Relaxed surfaces of InNbO4 (P2/c)

Miller indices refer to the conventional cell with roughly a = 4.8 Å, b = 5.8 Å, c = 5.1 Å, beta = 91.1°. A slab's termination, or an adsorbate's site, needn't be the most stable one. Unless it was free, the lattice is the bulk crystal's, which may come from another functional.

A (010) slab with F added as an adsorbate (1 F, 8 In, 8 Nb and 32 O atoms, net moment 1 μB), relaxed in r2SCAN with the first 30 atoms held:
49
Lattice="4.7659 5.1531 0 -4.9494 5.1531 0 0 0 24.998" pbc="T T F"
O 1.217 2.877 6.133
O -1.354 4.852 6.133
O 3.503 4.852 6.133
O 1.125 8.031 6.133
In -0.023 1.288 6.709
In -0.115 6.441 6.709
Nb -2.498 3.865 7.226
Nb 2.36 3.865 7.226
O -1.402 2.327 7.797
O -3.593 5.403 7.797
O 1.265 5.403 7.797
O -1.494 7.48 7.797
O 1.323 2.858 8.929
O -1.46 4.872 8.929
O 3.397 4.872 8.929
O 1.231 8.011 8.929
Nb -2.544 6.441 9.425
Nb 2.314 6.441 9.425
In -0.069 3.865 10.163
In -0.161 9.018 10.163
O -1.208 2.077 10.587
O -3.787 5.653 10.587
O 1.07 5.653 10.587
O -1.3 7.23 10.587
O 1.116 3.076 11.911
O -1.254 4.653 11.911
O 3.604 4.653 11.911
O 1.025 8.229 11.911
In -0.023 1.288 12.335
In -0.115 6.441 12.335
Nb -2.477 3.865 13.063
Nb 2.361 3.877 13.082
O -1.403 2.312 13.532
O 1.262 5.41 13.566
O -3.553 5.491 13.591
O -1.414 7.529 13.681
O -1.434 4.864 14.591
O 3.448 4.991 14.592
O 1.25 7.992 14.707
O 1.366 2.837 14.866
Nb 2.423 6.509 15.282
Nb -2.644 6.19 15.388
In -0.349 8.832 15.6
In -0.056 4.033 15.944
O -3.957 5.333 16.274
O -1.223 2.339 16.357
O 1.317 5.537 16.385
O -1.966 7.783 16.424
F -1.403 5.472 16.924

A (010) slab with F added as an adsorbate (1 F, 8 In, 8 Nb and 32 O atoms, net moment 1 μB), relaxed in r2SCAN with the first 30 atoms held:
49
Lattice="4.7659 5.1531 0 -4.9494 5.1531 0 0 0 24.998" pbc="T T F"
O 1.217 2.877 6.133
O -1.354 4.852 6.133
O 3.503 4.852 6.133
O 1.125 8.031 6.133
In -0.023 1.288 6.709
In -0.115 6.441 6.709
Nb -2.498 3.865 7.226
Nb 2.36 3.865 7.226
O -1.402 2.327 7.797
O -3.593 5.403 7.797
O 1.265 5.403 7.797
O -1.494 7.48 7.797
O 1.323 2.858 8.929
O -1.46 4.872 8.929
O 3.397 4.872 8.929
O 1.231 8.011 8.929
Nb -2.544 6.441 9.425
Nb 2.314 6.441 9.425
In -0.069 3.865 10.163
In -0.161 9.018 10.163
O -1.208 2.077 10.587
O -3.787 5.653 10.587
O 1.07 5.653 10.587
O -1.3 7.23 10.587
O 1.116 3.076 11.911
O -1.254 4.653 11.911
O 3.604 4.653 11.911
O 1.025 8.229 11.911
In -0.023 1.288 12.335
In -0.115 6.441 12.335
Nb 2.362 3.824 13.092
Nb -2.527 3.922 13.084
O -1.41 2.289 13.534
O 1.271 5.429 13.556
O -3.562 5.481 13.552
O -1.511 7.422 13.577
O 1.297 2.839 14.731
O 3.419 4.868 14.71
O 1.234 8.051 14.652
O -1.461 4.842 14.772
Nb 2.436 6.517 15.105
Nb -2.547 6.431 15.307
In -0.154 8.979 15.854
In -0.08 3.8 16.005
O 0.945 5.696 16.046
O -1.35 2.141 16.394
O -3.72 5.448 16.358
O -1.401 7.419 16.376
F 0.651 3.863 17.835

A (010) slab with F added as an adsorbate (1 F, 8 In, 8 Nb and 32 O atoms, net moment 1 μB), relaxed in r2SCAN with the first 30 atoms held:
49
Lattice="4.7659 5.1531 0 -4.9494 5.1531 0 0 0 24.998" pbc="T T F"
O 1.217 2.877 6.133
O -1.354 4.852 6.133
O 3.503 4.852 6.133
O 1.125 8.031 6.133
In -0.023 1.288 6.709
In -0.115 6.441 6.709
Nb -2.498 3.865 7.226
Nb 2.36 3.865 7.226
O -1.402 2.327 7.797
O -3.593 5.403 7.797
O 1.265 5.403 7.797
O -1.494 7.48 7.797
O 1.323 2.858 8.929
O -1.46 4.872 8.929
O 3.397 4.872 8.929
O 1.231 8.011 8.929
Nb -2.544 6.441 9.425
Nb 2.314 6.441 9.425
In -0.069 3.865 10.163
In -0.161 9.018 10.163
O -1.208 2.077 10.587
O -3.787 5.653 10.587
O 1.07 5.653 10.587
O -1.3 7.23 10.587
O 1.116 3.076 11.911
O -1.254 4.653 11.911
O 3.604 4.653 11.911
O 1.025 8.229 11.911
In -0.023 1.288 12.335
In -0.115 6.441 12.335
Nb -2.474 3.82 13.077
Nb 2.376 3.881 13.084
O -3.573 5.45 13.547
O -1.529 7.446 13.535
O -1.411 2.276 13.558
O 1.283 5.454 13.569
O -1.442 4.861 14.674
O 3.425 4.895 14.693
O 1.223 8.021 14.743
O 1.359 2.865 14.806
Nb -2.671 6.344 15.158
Nb 2.32 6.437 15.283
In -0.077 3.9 15.876
In -0.216 8.98 15.928
O -3.713 5.478 16.347
O -1.144 7.018 16.252
O -1.292 2.285 16.352
O 1.151 5.492 16.362
F 3.525 3.836 17.528

A (010) slab (8 In, 8 Nb and 32 O atoms), relaxed in r2SCAN with the first 30 atoms held:
48
Lattice="4.7659 5.1531 0 -4.9494 5.1531 0 0 0 24.998" pbc="T T F"
O 1.217 2.877 6.133
O -1.354 4.852 6.133
O 3.503 4.852 6.133
O 1.125 8.031 6.133
In -0.023 1.288 6.709
In -0.115 6.441 6.709
Nb -2.498 3.865 7.226
Nb 2.36 3.865 7.226
O -1.402 2.327 7.797
O -3.593 5.403 7.797
O 1.265 5.403 7.797
O -1.494 7.48 7.797
O 1.323 2.858 8.929
O -1.46 4.872 8.929
O 3.397 4.872 8.929
O 1.231 8.011 8.929
Nb -2.544 6.441 9.425
Nb 2.314 6.441 9.425
In -0.069 3.865 10.163
In -0.161 9.018 10.163
O -1.208 2.077 10.587
O -3.787 5.653 10.587
O 1.07 5.653 10.587
O -1.3 7.23 10.587
O 1.116 3.076 11.911
O -1.254 4.653 11.911
O 3.604 4.653 11.911
O 1.025 8.229 11.911
In -0.023 1.288 12.335
In -0.115 6.441 12.335
Nb -2.497 3.864 13.072
Nb 2.36 3.865 13.073
O -1.414 2.294 13.567
O -3.58 5.435 13.568
O 1.278 5.435 13.567
O -1.506 7.446 13.566
O 1.313 2.826 14.701
O -1.445 4.901 14.7
O 3.412 4.902 14.699
O 1.219 7.977 14.701
Nb -2.537 6.441 15.27
Nb 2.312 6.438 15.271
In -0.068 3.86 15.79
In -0.156 9.021 15.788
O -1.307 2.272 16.362
O -3.682 5.455 16.362
O 1.17 5.451 16.363
O -1.389 7.427 16.361

A (010) slab (8 In, 8 Nb and 32 O atoms), relaxed in HSE06+D4 with the first 30 atoms held:
48
Lattice="4.7659 5.1531 0 -4.9494 5.1531 0 0 0 24.998" pbc="T T F"
O 1.217 2.877 6.133
O -1.354 4.852 6.133
O 3.503 4.852 6.133
O 1.125 8.031 6.133
In -0.023 1.288 6.709
In -0.115 6.441 6.709
Nb -2.498 3.865 7.226
Nb 2.36 3.865 7.226
O -1.402 2.327 7.797
O -3.593 5.403 7.797
O 1.265 5.403 7.797
O -1.494 7.48 7.797
O 1.323 2.858 8.929
O -1.46 4.872 8.929
O 3.397 4.872 8.929
O 1.231 8.011 8.929
Nb -2.544 6.441 9.425
Nb 2.314 6.441 9.425
In -0.069 3.865 10.163
In -0.161 9.018 10.163
O -1.208 2.077 10.587
O -3.787 5.653 10.587
O 1.07 5.653 10.587
O -1.3 7.23 10.587
O 1.116 3.076 11.911
O -1.254 4.653 11.911
O 3.604 4.653 11.911
O 1.025 8.229 11.911
In -0.023 1.288 12.335
In -0.115 6.441 12.335
Nb -2.498 3.865 13.046
Nb 2.36 3.865 13.046
O -1.425 2.298 13.532
O -3.57 5.432 13.532
O 1.287 5.432 13.532
O -1.517 7.451 13.532
O 1.314 2.825 14.663
O -1.451 4.905 14.663
O 3.406 4.905 14.663
O 1.222 7.978 14.663
Nb -2.544 6.441 15.218
Nb 2.314 6.441 15.218
In -0.069 3.865 15.725
In -0.161 9.018 15.725
O -1.312 2.276 16.292
O -3.683 5.454 16.292
O 1.175 5.454 16.292
O -1.404 7.429 16.292
